Relaxed structures from a DFT study of these cases:
- an O vacancy with added NH near the interface of amorphous HfO2 on amorphous In2O3
- an O vacancy near the interface of amorphous HfO2 on amorphous In2O3

They can include metastable forms and reference structures, such as a clean host or a free molecule. Learned potentials proposed many of the starting structures, and made any amorphous part.

A periodic cell (HHf40In52NO157, charge +2), relaxed in r2SCAN:
251
Lattice="11 0 0 0 11 0 0 0 26.2338" pbc="T T T"
O 10.874 9.496 0.008
Hf 7.705 8.155 0.231
O 5.841 9.482 0.239
Hf 5.52 5.519 0.305
O 9.515 7.162 0.275
O 10.968 4.573 0.419
O 3.836 6.492 0.52
In 9.822 0.238 0.631
O 1.063 0.835 0.559
O 7.726 0.877 0.735
In 1.764 5.71 0.662
O 2.714 3.694 0.978
O 2.793 9.693 1.12
In 5.728 0.356 1.38
In 0.762 2.9 1.39
In 4.321 8.314 1.433
O 3.781 1.288 1.577
O 6.459 7.221 1.643
O 8.659 9.351 1.673
O 9.906 1.989 1.881
In 10.709 8.352 1.914
In 7.931 2.867 2.031
O 5.557 4.633 2.074
O 1.501 7.297 2.115
In 2.131 0.164 2.458
O 6.098 2.034 2.632
In 4.189 3.08 2.685
O 1.017 4.785 2.877
O 8.224 4.704 3.08
O 0.19 10.212 3.068
O 5.612 10.164 3.205
O 1.372 1.968 3.274
In 7.475 9.178 3.338
In 6.45 5.956 3.445
O 4.254 7.491 3.404
In 10.143 5.349 3.593
O 10.013 7.466 3.744
In 2.358 6.455 3.806
In 10.295 1.428 3.907
O 8.256 1.974 4.072
O 3.502 4.513 4.163
O 7.147 7.574 4.508
O 2.675 10.555 4.494
In 6.336 0.946 4.553
O 4.338 1.99 4.635
In 1.583 3.607 4.642
O 10.435 3.435 4.757
In 4.228 9.045 4.847
O 7.884 10.422 4.941
In 0.786 9.584 5.029
O 2.231 8.052 5.306
In 8.263 3.609 5.425
O 6.388 5.013 5.399
O 1.292 5.585 5.56
O 10.727 0.47 5.69
O 9.217 5.492 5.662
In 8.945 7.521 5.652
In 4.788 3.701 5.803
In 3.203 0.862 6.121
O 5.099 10.679 6.148
O 6.69 2.397 6.195
O 1.84 2.556 6.434
O 10.365 8.885 6.475
O 4.615 7.896 6.62
In 9.007 10.561 6.645
In 10.766 4.902 6.956
In 2.62 6.724 7.001
In 6.004 6.32 7.128
O 4.165 5.176 7.235
O 7.566 7.869 7.209
O 9.667 3.084 7.438
In 0.338 1.577 7.527
O 4.219 2.312 7.463
O 1.893 10.871 7.605
In 6.022 1.354 7.849
In 5.74 9.319 7.835
O 1.547 4.999 8.131
O 7.424 10.758 8.05
O 10.111 6.444 8.247
O 10.151 0.073 8.395
In 2.965 3.598 8.503
O 7.284 5.144 8.587
O 1.747 7.68 8.642
In 0.392 9.248 8.566
In 8.316 7.115 9.05
O 4.738 10.926 8.999
O 5.837 7.621 9.084
In 8.705 3.485 9.313
O 1.526 2.145 9.364
In 2.692 0.313 9.573
O 6.638 2.376 9.585
In 0.669 6.051 9.689
O 9.582 8.816 9.698
In 8.667 10.787 9.962
O 10.403 4.393 10.06
O 4.039 4.21 10.153
In 6.039 4.47 10.162
O 1.359 9.971 10.448
O 9.356 1.795 10.608
In 5.635 0.805 10.835
O 6.765 10.029 10.804
In 0.375 2.867 11.06
O 7.905 7.221 11.142
In 5.834 8.004 11.091
O 3.647 1.056 11.313
O 7.811 4.247 11.296
O 0.44 7.147 11.446
O 1.645 4.734 11.521
O 5.705 5.869 11.766
In 9.627 8.236 11.813
O 3.716 7.512 11.867
In 1.917 8.62 11.903
In 3.626 5.304 11.954
O 9.083 10.295 12.056
In 8.327 2.586 12.384
O 6.723 1.258 12.524
O 0.983 1.569 12.729
In 7.589 5.783 12.816
O 10.239 3.629 12.869
In 0.139 5.494 12.887
In 3.088 2.074 13.026
O 4.448 3.599 13.123
O 5.969 8.755 13.085
O 0.127 8.979 13.335
In 7.288 10.368 13.256
In 10.581 10.982 13.279
O 9.397 6.74 13.391
O 2.979 9.188 13.612
O 9.258 1.552 14.002
Hf 4.468 7.923 14.047
O 3.769 5.925 14.134
O 7.254 3.803 14.21
O 1.566 3.892 14.216
O 3.689 0.977 14.646
Hf 0.114 2.61 14.601
O 6.359 6.434 14.557
O 0.66 6.376 14.729
O 8.662 9.29 14.719
Hf 5.272 4.315 14.818
Hf 10.398 8.015 15.142
In 2.281 10.423 15.095
O 6.98 0.426 15.161
O 0.5 0.502 15.151
Hf 2.255 5.377 15.478
O 4.883 9.346 15.537
Hf 7.945 2.299 15.577
O 9.715 3.651 15.651
O 1.206 8.694 15.799
O 3.559 3.836 15.938
Hf 4.983 0.548 16.208
O 5.912 2.699 16.179
O 9.134 6.484 16.202
Hf 7.156 6.805 16.408
O 3.428 7.061 16.395
N 3.855 9.776 16.52
Hf 8.18 10.204 16.527
O 9.231 0.935 16.598
O 0.932 2.46 16.586
O 5.629 5.409 16.715
H 4.151 6.575 16.839
O 9.907 9.095 16.947
O 7.056 8.556 17.204
Hf 9.406 4.739 17.295
O 1.704 5.027 17.372
Hf 0.127 0.853 17.452
O 8.048 3.253 17.465
Hf 2.303 8.499 17.482
O 6.428 0.051 17.57
O 3.624 1.196 17.642
Hf 2.605 3.084 17.681
O 1.404 10.337 17.94
Hf 6.246 4.008 17.988
O 0.695 7.386 18.139
O 7.627 5.662 18.169
O 4.424 3.472 18.552
O 10.596 4.445 18.809
O 8.53 10.156 18.789
O 10.051 1.558 19.05
O 1.474 1.668 18.969
Hf 10.173 8.624 18.969
Hf 6.515 9.71 19.055
O 3.067 9.046 19.341
Hf 2.929 0.156 19.398
Hf 1.229 5.789 19.376
O 5.815 7.864 19.4
O 3.158 6.324 19.506
O 2.154 3.879 19.64
O 8.929 7.348 19.74
O 4.952 10.712 19.896
O 6.167 4.48 20.061
Hf 0.224 2.93 20.161
Hf 7.125 6.435 20.238
Hf 8.931 0.546 20.42
O 10.554 10 20.358
Hf 4.127 3.651 20.535
O 7.216 1.786 20.576
O 0.406 7.492 20.601
Hf 4.024 7.663 20.564
O 3.675 1.695 20.774
O 7.195 10.221 21.002
O 0.314 4.933 21.177
O 8.477 5.151 21.222
O 1.955 10.757 21.249
O 9.575 2.478 21.339
Hf 5.647 0.765 21.541
O 5.49 6.654 21.539
Hf 7.492 3.487 21.797
Hf 0.889 9.116 21.807
Hf 9.896 6.547 21.877
O 1.096 2.476 21.993
O 3.228 4.733 21.953
O 7.834 7.566 21.984
O 5.402 2.844 22.126
O 2.754 8.007 22.085
O 9.278 0.141 22.376
O 10.017 8.542 22.665
O 4.261 10.921 22.72
Hf 2.485 1.069 22.832
Hf 8.036 9.56 22.88
Hf 1.333 4.446 23.019
O 6.493 4.785 23.156
O 0.62 6.458 23.204
Hf 10.23 1.781 23.288
Hf 6.541 6.789 23.417
O 6.778 0.31 23.477
O 8.212 2.772 23.497
Hf 4.465 4.406 23.602
O 6.155 8.822 23.6
O 0.811 0.578 23.802
O 3.016 2.833 23.797
O 9.178 6.278 23.89
O 1.17 9.02 23.868
O 10.76 3.658 23.993
O 4.614 6.423 24.029
Hf 2.641 7.295 24.076
O 2.524 5.225 24.473
Hf 5.036 10.297 24.529
Hf 10.467 7.877 24.715
O 8.555 9.003 24.795
O 3.145 0.442 24.858
O 3.535 8.918 24.933
O 9.363 1.111 25.013
Hf 7.44 1.779 25.099
In 9.403 4.743 25.324
O 6.914 6.541 25.445
O 5.002 3.885 25.492
O 5.497 1.128 25.56
O 1.256 7.317 25.623
Hf 1.79 10.117 25.581
In 3.563 2.259 25.866
O 7.862 3.576 26.175

A periodic cell (HHf40In52NO157, charge +1, net moment 1 μB), relaxed in r2SCAN:
251
Lattice="11 0 0 0 11 0 0 0 26.2338" pbc="T T T"
O 10.868 9.512 0.029
Hf 7.691 8.181 0.224
Hf 5.511 5.533 0.296
O 9.499 7.161 0.266
O 5.838 9.503 0.252
O 10.942 4.597 0.458
O 3.828 6.507 0.533
In 9.807 0.248 0.632
O 1.063 0.848 0.575
O 7.716 0.894 0.748
In 1.755 5.721 0.667
O 2.702 3.706 0.991
O 2.788 9.703 1.144
In 5.722 0.372 1.39
In 0.755 2.911 1.397
In 4.324 8.33 1.436
O 3.778 1.302 1.593
O 6.464 7.256 1.663
O 8.667 9.361 1.668
O 9.905 1.995 1.884
In 10.712 8.362 1.915
In 7.932 2.88 2.031
O 5.558 4.652 2.07
O 1.497 7.302 2.131
In 2.134 0.177 2.471
O 6.101 2.05 2.64
In 4.194 3.097 2.687
O 1.036 4.789 2.891
O 8.228 4.712 3.092
O 0.199 10.214 3.084
O 5.615 10.165 3.202
O 1.371 1.974 3.282
In 7.474 9.167 3.324
In 6.447 5.972 3.443
O 4.264 7.489 3.401
In 10.156 5.341 3.587
O 10.003 7.453 3.722
In 2.37 6.457 3.813
In 10.297 1.421 3.907
O 8.266 1.983 4.066
O 3.515 4.522 4.168
In 6.355 0.946 4.545
O 7.152 7.581 4.521
O 2.697 10.556 4.494
O 4.34 1.998 4.627
O 10.447 3.434 4.747
In 1.596 3.606 4.652
In 4.254 9.048 4.84
O 7.933 10.43 4.895
In 0.821 9.589 5.038
O 2.254 8.049 5.311
In 8.28 3.622 5.416
O 6.406 5.024 5.389
O 1.316 5.578 5.575
In 8.97 7.519 5.63
O 10.759 0.475 5.688
O 9.248 5.491 5.681
In 4.81 3.705 5.795
In 3.232 0.858 6.12
O 5.141 10.693 6.118
O 6.701 2.418 6.17
O 1.859 2.553 6.447
O 10.396 8.874 6.458
O 4.659 7.905 6.587
In 9.047 10.551 6.616
In 10.8 4.884 6.977
In 2.66 6.716 7.006
In 6.034 6.32 7.118
O 4.197 5.169 7.234
O 7.624 7.863 7.215
O 4.249 2.306 7.441
O 9.698 3.056 7.427
In 0.364 1.557 7.539
O 1.917 10.85 7.589
In 6.05 1.339 7.806
In 5.804 9.31 7.83
O 7.465 10.77 7.973
O 1.59 4.989 8.143
O 10.218 6.462 8.237
O 10.192 0.037 8.388
In 2.975 3.558 8.484
O 7.338 5.108 8.559
In 0.436 9.21 8.568
O 1.809 7.668 8.65
O 4.743 10.909 8.929
In 8.413 7.065 9.01
O 5.801 7.545 8.995
In 8.729 3.413 9.309
O 1.555 2.108 9.376
In 2.71 0.267 9.566
O 6.677 2.327 9.551
In 0.735 6.027 9.725
O 9.653 8.786 9.701
O 10.428 4.364 9.998
In 8.728 10.747 9.953
O 4.069 4.098 10.142
In 6.06 4.424 10.104
O 1.398 9.932 10.479
O 6.818 9.93 10.527
O 9.396 1.751 10.62
In 5.698 0.684 10.764
In 5.91 7.951 10.972
In 0.389 2.876 11.07
O 7.988 7.161 11.069
O 3.72 0.897 11.311
O 7.816 4.158 11.269
O 1.655 4.709 11.508
O 0.513 7.121 11.482
O 5.732 5.845 11.686
O 3.732 7.431 11.721
In 9.699 8.211 11.811
In 3.649 5.244 11.903
In 1.996 8.59 11.949
O 9.112 10.255 12.076
O 6.776 1.115 12.448
In 8.331 2.518 12.413
O 1.05 1.604 12.724
In 7.692 5.731 12.696
O 10.228 3.625 12.86
O 6.137 8.714 12.923
In 3.172 1.952 12.985
In 0.215 5.477 12.981
O 4.418 3.559 13.086
In 7.37 10.334 13.349
In 10.659 10.989 13.272
O 9.456 6.727 13.364
O 0.186 8.986 13.354
O 3.169 9.056 13.665
Hf 4.691 7.731 13.864
O 9.296 1.502 14.026
O 7.219 3.534 14.164
O 3.822 5.875 14.162
O 1.476 4.013 14.27
O 6.481 6.124 14.36
O 3.811 0.897 14.624
Hf 0.123 2.632 14.627
Hf 5.306 4.253 14.785
O 0.695 6.444 14.812
O 8.622 9.234 14.787
O 0.618 0.526 15.127
In 2.384 10.342 15.073
O 6.945 0.383 15.207
Hf 10.389 8.018 15.202
Hf 7.954 2.274 15.626
Hf 2.316 5.445 15.565
O 9.678 3.661 15.668
O 5.375 8.097 15.651
O 3.522 3.807 15.938
O 1.156 8.804 15.851
O 5.894 2.679 16.244
O 9.039 6.554 16.171
Hf 4.967 0.692 16.332
Hf 6.947 6.925 16.298
H 4.161 7.4 16.356
O 9.236 0.922 16.623
O 0.9 2.475 16.608
O 5.649 5.363 16.601
O 3.261 7.048 16.622
Hf 8.168 10.181 16.593
N 3.745 9.939 16.743
O 9.918 9.149 16.997
Hf 9.33 4.838 17.273
O 1.665 5.028 17.416
O 7.23 8.553 17.433
Hf 0.104 0.862 17.482
O 8.011 3.311 17.478
O 6.424 0.069 17.606
Hf 2.229 8.562 17.55
O 3.588 1.245 17.684
Hf 2.544 3.137 17.706
Hf 6.213 4.071 17.991
O 1.254 10.33 18.142
O 7.534 5.744 18.178
O 0.628 7.396 18.162
O 4.378 3.526 18.558
O 10.524 4.495 18.805
O 8.534 10.224 18.86
O 1.447 1.702 18.988
Hf 10.153 8.681 19.012
O 10.027 1.584 19.075
Hf 6.51 9.726 19.098
Hf 1.179 5.818 19.398
O 2.993 9.032 19.45
Hf 2.874 0.157 19.451
O 5.76 7.909 19.478
O 3.121 6.263 19.637
O 2.093 3.899 19.679
O 8.963 7.341 19.81
O 4.91 10.75 19.897
O 6.133 4.511 20.071
Hf 0.176 2.973 20.163
Hf 7.104 6.462 20.209
O 10.51 10.026 20.447
Hf 8.906 0.587 20.461
Hf 4.077 3.712 20.54
O 7.183 1.82 20.602
O 0.413 7.533 20.636
Hf 3.991 7.647 20.618
O 3.642 1.737 20.789
O 7.153 10.265 21.041
O 0.256 4.975 21.195
O 8.414 5.196 21.263
O 1.929 10.796 21.287
O 9.541 2.525 21.359
Hf 5.595 0.807 21.53
O 5.483 6.625 21.575
Hf 7.449 3.521 21.819
Hf 0.875 9.141 21.839
Hf 9.852 6.598 21.87
O 1.052 2.517 22.019
O 3.179 4.751 21.999
O 7.803 7.633 21.988
O 5.359 2.891 22.133
O 2.751 8.029 22.154
O 9.241 0.189 22.422
O 10.002 8.577 22.695
O 4.241 10.955 22.738
Hf 2.455 1.111 22.858
Hf 8.009 9.594 22.905
Hf 1.288 4.495 23.04
O 6.476 4.781 23.225
O 0.575 6.49 23.24
Hf 10.208 1.827 23.304
Hf 6.55 6.793 23.412
O 6.754 0.33 23.519
O 8.184 2.785 23.508
Hf 4.44 4.426 23.618
O 6.146 8.829 23.647
O 0.787 0.615 23.825
O 2.994 2.855 23.833
O 9.118 6.318 23.887
O 1.159 9.049 23.9
O 10.722 3.704 24.027
O 4.61 6.433 24.07
Hf 2.642 7.319 24.118
O 2.489 5.249 24.507
Hf 5.028 10.325 24.538
Hf 10.455 7.899 24.719
O 8.559 9.052 24.821
O 3.129 0.457 24.875
O 9.353 1.16 25.041
O 3.531 8.938 24.971
Hf 7.424 1.803 25.109
In 9.375 4.807 25.357
O 4.976 3.897 25.512
O 6.906 6.563 25.461
O 5.479 1.151 25.584
Hf 1.784 10.133 25.605
O 1.241 7.346 25.652
In 3.548 2.271 25.882
O 7.841 3.609 26.19

A periodic cell (HHf40In52NO157, charge +4, net moment 2 μB), relaxed in r2SCAN:
251
Lattice="11 0 0 0 11 0 0 0 26.2338" pbc="T T T"
Hf 7.737 8.146 0.238
O 5.852 9.446 0.246
Hf 5.686 5.426 0.343
O 9.555 7.17 0.284
O 0.091 4.574 0.396
In 1.887 5.71 0.544
O 3.985 6.403 0.481
In 9.835 0.277 0.617
O 1.071 0.807 0.597
O 7.726 0.94 0.728
O 2.784 3.687 0.981
O 2.822 9.657 1.109
In 5.756 0.32 1.402
In 0.823 2.912 1.432
In 4.33 8.25 1.385
O 3.813 1.261 1.582
O 6.586 7.108 1.609
O 8.678 9.383 1.645
O 9.939 2.019 1.885
In 10.769 8.324 1.901
O 1.579 7.237 2.048
In 7.942 2.851 2.07
O 5.64 4.561 2.115
In 2.162 0.138 2.462
O 6.126 1.982 2.669
In 4.23 3.039 2.714
O 1.042 4.738 2.907
O 0.244 10.159 3.054
O 8.255 4.672 3.152
O 5.662 10.129 3.222
O 1.411 1.944 3.295
In 7.556 9.19 3.348
O 4.338 7.435 3.359
In 6.449 5.969 3.471
In 10.188 5.341 3.617
O 10.071 7.458 3.733
In 2.407 6.407 3.768
In 10.338 1.437 3.925
O 8.3 1.947 4.082
O 3.549 4.496 4.164
O 7.203 7.583 4.503
O 2.724 10.536 4.498
In 6.372 0.924 4.584
O 4.37 1.978 4.661
In 1.635 3.581 4.663
O 10.477 3.426 4.821
In 4.28 9.021 4.799
In 0.833 9.548 5.012
O 7.93 10.413 4.961
O 2.285 8.015 5.245
In 8.267 3.639 5.367
O 6.406 5.03 5.415
O 1.351 5.566 5.566
O 10.8 0.455 5.689
O 9.252 5.495 5.674
In 8.987 7.521 5.656
In 4.826 3.693 5.819
In 3.254 0.836 6.14
O 5.146 10.674 6.147
O 6.737 2.416 6.197
O 1.905 2.542 6.459
O 10.413 8.874 6.474
O 4.654 7.893 6.578
In 9.076 10.568 6.641
In 10.823 4.856 6.924
In 2.659 6.716 6.979
In 6.025 6.33 7.135
O 7.595 7.861 7.225
O 4.201 5.169 7.26
In 0.402 1.569 7.544
O 4.279 2.305 7.478
O 9.758 3.065 7.505
O 1.953 10.86 7.646
In 5.774 9.338 7.795
In 6.095 1.382 7.869
O 7.479 10.772 8.037
O 1.579 4.964 8.153
O 10.181 6.408 8.211
O 10.218 0.061 8.398
In 3.018 3.588 8.5
O 7.322 5.164 8.618
O 1.792 7.668 8.625
In 0.465 9.252 8.561
In 8.419 7.09 9.009
O 4.795 10.952 9.02
O 5.767 7.642 9.058
In 8.756 3.515 9.317
O 1.594 2.135 9.402
In 2.747 0.295 9.617
O 6.7 2.406 9.614
In 0.709 6.056 9.674
O 9.634 8.804 9.679
In 8.734 10.797 9.929
O 4.107 4.152 10.183
In 6.08 4.525 10.19
O 10.391 4.456 10.177
O 1.393 9.96 10.489
O 9.413 1.806 10.603
In 5.686 0.832 10.839
O 6.854 10.077 10.781
In 5.995 8.08 11.007
In 0.427 2.872 11.058
O 7.949 7.176 11.094
O 3.705 0.944 11.409
O 7.793 4.274 11.361
O 0.449 7.139 11.448
O 1.65 4.71 11.531
In 9.649 8.233 11.777
O 5.669 5.959 11.895
O 3.619 7.426 11.863
In 3.614 5.175 11.96
In 1.903 8.63 11.975
O 9.137 10.289 12.036
In 8.373 2.576 12.34
O 6.753 1.27 12.559
O 1.026 1.558 12.742
In 0.099 5.487 12.838
O 10.261 3.605 12.888
In 7.595 5.793 12.863
O 6.033 8.786 13.015
In 3.135 1.924 13.129
O 4.436 3.509 13.199
In 10.623 10.979 13.25
In 7.355 10.396 13.258
O 9.378 6.797 13.399
O 0.166 8.966 13.366
Hf 4.52 7.721 13.718
O 3.062 9.109 13.717
O 9.252 1.55 13.988
O 1.594 3.836 14.248
O 3.756 5.846 14.186
O 7.232 3.879 14.258
Hf 0.138 2.579 14.604
O 6.317 6.462 14.581
O 0.603 6.324 14.703
O 8.71 9.377 14.723
O 3.685 0.8 14.82
Hf 5.24 4.376 14.847
O 0.506 0.457 15.116
Hf 10.374 8.008 15.125
O 6.949 0.476 15.223
In 2.239 10.293 15.226
Hf 8.002 2.378 15.529
Hf 2.186 5.353 15.497
O 9.75 3.681 15.632
O 4.934 8.792 15.662
O 1.237 8.538 15.821
O 3.542 3.822 15.995
O 5.923 2.727 16.222
O 9.089 6.545 16.198
Hf 5.074 0.882 16.333
N 4.236 9.49 16.407
Hf 7.102 6.814 16.457
Hf 8.18 10.307 16.523
O 9.256 1.024 16.558
O 0.935 2.375 16.605
O 3.247 6.954 16.573
O 5.622 5.385 16.747
O 10.004 9.302 16.957
H 3.937 6.525 17.108
O 7.139 8.62 17.104
Hf 9.434 4.772 17.277
Hf 0.121 0.762 17.423
O 8.056 3.297 17.425
O 1.542 4.941 17.359
O 1.69 10.395 17.548
Hf 2.028 8.254 17.647
O 3.683 1.164 17.711
Hf 2.567 3.094 17.699
O 6.272 10.945 17.659
Hf 6.28 4.054 18.046
O 0.358 7.273 18.081
O 7.671 5.669 18.193
O 4.424 3.49 18.539
O 8.497 10.338 18.695
O 10.518 4.422 18.866
Hf 9.917 8.643 18.941
O 1.467 1.6 18.995
O 10.062 1.559 19.034
Hf 6.583 9.47 19.043
O 5.609 7.654 19.055
O 2.864 6.723 19.234
Hf 2.848 0.122 19.414
Hf 1.111 5.753 19.416
O 8.183 7.936 19.512
O 2.393 9.121 19.51
O 2.152 3.89 19.632
O 4.763 10.069 20.031
O 6.103 4.503 20.101
Hf 0.205 2.897 20.175
O 10.561 9.995 20.2
Hf 6.994 6.494 20.303
Hf 8.872 0.608 20.367
Hf 3.977 7.985 20.381
O 7.151 1.792 20.531
Hf 4.167 3.537 20.538
O 0.021 7.393 20.507
O 3.868 1.543 20.606
O 7.188 10.212 20.967
O 8.492 5.191 21.086
O 0.326 4.877 21.22
O 9.527 2.508 21.322
O 1.864 10.842 21.324
O 5.409 7.022 21.462
Hf 5.659 0.649 21.566
Hf 7.476 3.514 21.744
Hf 0.88 9.084 21.671
O 3.254 4.684 21.899
O 1.095 2.445 21.996
Hf 9.893 6.429 22.032
O 7.876 7.487 22.029
O 2.674 7.982 21.951
O 5.399 2.798 22.154
O 9.309 0.139 22.309
O 10.034 8.523 22.646
O 4.218 10.944 22.748
Hf 2.404 1.035 22.937
O 6.43 4.92 22.925
Hf 8.092 9.562 22.864
Hf 1.369 4.393 23.034
O 0.706 6.455 23.156
Hf 10.178 1.803 23.299
O 6.764 0.364 23.412
Hf 6.414 6.896 23.408
O 8.154 2.853 23.487
Hf 4.466 4.408 23.57
O 6.179 8.91 23.558
O 2.993 2.844 23.797
O 1.187 9.093 23.765
O 0.748 0.662 23.936
O 4.531 6.452 23.881
O 10.737 3.684 23.966
O 9.303 6.274 23.994
Hf 2.617 7.321 23.96
O 2.537 5.232 24.482
Hf 5.027 10.309 24.539
Hf 10.497 7.942 24.712
O 8.571 9.014 24.775
O 3.133 0.438 24.905
O 3.549 8.912 24.87
O 9.291 1.152 24.997
Hf 7.391 1.867 25.109
O 5.107 3.855 25.416
In 9.466 4.767 25.419
O 6.898 6.577 25.368
O 5.502 1.11 25.565
O 1.315 7.408 25.58
Hf 1.797 10.077 25.6
In 3.6 2.259 25.878
O 7.837 3.675 26.217
O 10.869 9.509 26.219

A periodic cell (HHf40In52NO157, charge +4, net moment 2 μB), relaxed in HSE06:
251
Lattice="11 0 0 0 11 0 0 0 26.2338" pbc="T T T"
O 7.833 3.623 0.008
O 10.871 9.5 0.047
Hf 7.697 8.126 0.302
O 5.772 9.405 0.323
O 0.037 4.519 0.441
Hf 5.687 5.429 0.364
O 9.53 7.202 0.381
O 3.964 6.364 0.478
O 1.034 0.829 0.591
In 1.851 5.644 0.596
In 9.788 0.233 0.67
O 7.707 0.886 0.735
O 2.75 3.656 0.977
O 2.754 9.717 1.098
In 4.136 8.227 1.34
In 5.734 0.301 1.438
In 0.797 2.861 1.419
O 3.807 1.275 1.613
O 6.623 6.995 1.613
O 8.64 9.388 1.698
O 9.917 1.964 1.929
In 10.794 8.313 1.941
O 1.638 7.253 2.036
In 7.947 2.829 2.083
O 5.642 4.546 2.137
In 2.144 0.158 2.477
O 6.144 1.968 2.675
In 4.251 3.044 2.724
O 1.066 4.771 2.902
O 0.275 10.128 3.077
O 8.291 4.645 3.158
O 1.389 1.956 3.293
O 4.293 7.525 3.325
O 5.675 10.192 3.301
In 7.54 9.245 3.402
In 6.542 5.938 3.462
In 10.208 5.321 3.613
In 2.418 6.436 3.784
O 10.152 7.417 3.755
In 10.335 1.477 3.97
O 8.306 1.984 4.123
O 3.556 4.518 4.158
O 7.287 7.572 4.466
O 2.731 10.565 4.512
In 6.381 0.966 4.608
In 1.663 3.6 4.642
O 4.386 2.033 4.673
O 10.514 3.452 4.824
In 4.276 9.062 4.784
In 0.858 9.568 5.03
O 7.939 10.457 4.992
O 2.297 8.031 5.272
In 8.276 3.663 5.388
O 6.417 5.069 5.418
O 1.39 5.567 5.581
In 9.039 7.509 5.644
O 10.807 0.461 5.694
O 9.276 5.487 5.683
In 4.829 3.749 5.823
In 3.271 0.88 6.134
O 6.733 2.472 6.205
O 5.157 10.753 6.166
O 1.903 2.545 6.431
O 4.713 7.964 6.543
O 10.429 8.888 6.466
In 9.1 10.57 6.652
In 10.86 4.836 6.911
In 2.665 6.726 6.987
In 6.045 6.39 7.121
O 7.65 7.853 7.217
O 4.226 5.236 7.254
In 0.431 1.576 7.543
O 4.287 2.363 7.479
O 9.775 3.062 7.491
O 1.984 10.887 7.636
In 5.796 9.398 7.767
In 6.101 1.415 7.851
O 7.505 10.813 8.018
O 1.599 4.948 8.167
O 10.24 6.393 8.183
O 10.258 0.068 8.395
In 3.038 3.601 8.528
O 7.339 5.21 8.632
O 1.786 7.647 8.622
In 0.507 9.259 8.557
O 4.831 0.001 9.009
In 8.509 7.085 8.969
O 5.753 7.721 9.032
In 8.745 3.496 9.284
O 1.608 2.144 9.412
In 2.781 0.315 9.593
O 6.718 2.468 9.58
In 0.705 6.017 9.683
O 9.686 8.813 9.672
In 8.803 10.818 9.928
O 10.364 4.424 10.13
O 4.16 4.208 10.172
In 6.11 4.605 10.196
O 1.472 9.94 10.434
O 9.395 1.829 10.613
O 6.928 10.166 10.718
In 5.735 0.889 10.808
In 6.184 8.181 10.92
O 8.029 7.167 11.045
In 0.394 2.871 11.066
O 3.754 1.001 11.347
O 7.738 4.314 11.42
O 1.609 4.66 11.52
O 0.431 7.093 11.454
O 3.477 7.232 11.814
In 9.694 8.245 11.776
In 3.568 5.117 11.945
In 1.907 8.574 11.89
O 5.673 6.126 11.989
O 9.183 10.287 12.031
In 8.379 2.618 12.365
O 6.785 1.284 12.537
O 1.027 1.576 12.781
O 10.241 3.635 12.891
In 0.152 5.486 12.925
In 7.628 5.833 12.884
O 6.107 8.805 12.915
In 3.148 1.908 13.067
O 4.389 3.53 13.172
In 7.376 10.428 13.245
O 9.41 6.829 13.406
O 0.244 8.994 13.375
In 10.571 10.961 13.371
Hf 4.633 7.579 13.5
O 3.182 9.053 13.501
O 9.268 1.564 14.008
O 3.804 5.837 14.244
O 7.213 3.812 14.264
O 1.492 3.972 14.264
Hf 0.146 2.597 14.627
O 6.372 6.411 14.574
O 3.693 0.813 14.736
O 8.766 9.464 14.658
O 0.649 6.43 14.766
Hf 5.24 4.339 14.854
In 2.318 10.229 14.917
Hf 10.369 8.035 15.142
O 0.6 0.441 15.165
O 6.94 0.447 15.229
Hf 2.226 5.401 15.538
O 4.983 8.602 15.486
Hf 7.982 2.358 15.551
O 9.72 3.667 15.65
O 1.276 8.738 15.88
O 3.518 3.807 15.981
N 4.433 9.538 16.042
O 5.896 2.679 16.22
O 9.021 6.511 16.162
Hf 5.042 0.806 16.334
Hf 7.056 6.816 16.483
Hf 8.177 10.274 16.52
O 9.264 0.993 16.57
O 0.922 2.411 16.607
O 3.203 7.012 16.612
O 5.593 5.353 16.743
O 9.86 9.117 16.895
H 3.924 6.627 17.126
O 7.082 8.644 17.092
Hf 9.394 4.781 17.277
O 8.025 3.288 17.43
O 1.599 4.965 17.395
Hf 0.091 0.794 17.478
O 3.501 0.998 17.595
Hf 2.541 3.107 17.693
Hf 1.965 8.276 17.694
O 6.25 10.968 17.715
Hf 6.245 4.014 18.04
O 0.281 7.232 18.119
O 7.634 5.652 18.195
O 1 10.126 18.272
O 4.439 3.295 18.541
O 8.552 10.35 18.691
O 10.518 4.402 18.836
O 3.291 9.26 18.804
O 1.486 1.655 18.977
Hf 9.981 8.729 18.975
O 10.065 1.543 19.076
O 5.672 7.671 19.091
Hf 6.633 9.483 19.078
O 2.72 6.889 19.346
Hf 2.84 0.128 19.432
Hf 1.073 5.767 19.435
O 8.246 7.926 19.497
O 2.176 3.93 19.633
O 6.066 4.497 20.08
Hf 0.2 2.904 20.176
Hf 7.023 6.493 20.283
O 4.936 10.103 20.295
Hf 4.025 8.063 20.405
Hf 8.914 0.569 20.467
Hf 4.167 3.507 20.543
O 10.375 9.97 20.493
O 7.161 1.774 20.621
O 0.019 7.446 20.576
O 3.828 1.51 20.666
O 7.304 10.202 21.011
O 8.48 5.163 21.116
O 0.283 4.853 21.209
O 1.901 10.684 21.247
O 9.569 2.451 21.37
O 5.413 7.007 21.436
Hf 5.704 0.6 21.608
Hf 7.449 3.506 21.797
Hf 0.761 9.059 21.837
O 3.257 4.665 21.892
O 2.65 8.092 21.928
O 1.136 2.419 21.962
Hf 9.876 6.409 22.08
O 7.869 7.449 22.058
O 5.379 2.811 22.166
O 9.266 0.149 22.464
O 9.976 8.459 22.789
O 4.234 10.957 22.808
Hf 2.462 1.03 22.874
Hf 8.086 9.54 22.93
Hf 1.396 4.375 22.998
O 6.413 4.916 22.958
O 0.766 6.442 23.066
Hf 10.209 1.771 23.334
Hf 6.349 6.903 23.394
O 6.767 0.342 23.486
O 8.169 2.856 23.53
Hf 4.449 4.397 23.578
O 6.152 8.916 23.572
O 2.998 2.817 23.779
O 4.474 6.46 23.843
O 0.797 0.583 23.856
O 1.124 9.029 23.877
O 10.793 3.644 23.971
Hf 2.56 7.295 23.968
O 9.38 6.198 24.062
O 2.535 5.195 24.456
Hf 4.993 10.29 24.592
Hf 10.449 7.903 24.836
O 3.127 0.472 24.91
O 3.481 8.917 24.907
O 8.532 9.003 24.856
O 9.342 1.189 25.067
Hf 7.399 1.809 25.125
O 5.092 3.855 25.427
In 9.473 4.617 25.387
O 6.849 6.601 25.356
O 5.494 1.085 25.611
O 1.25 7.243 25.585
Hf 1.752 10.16 25.585
In 3.619 2.266 25.887
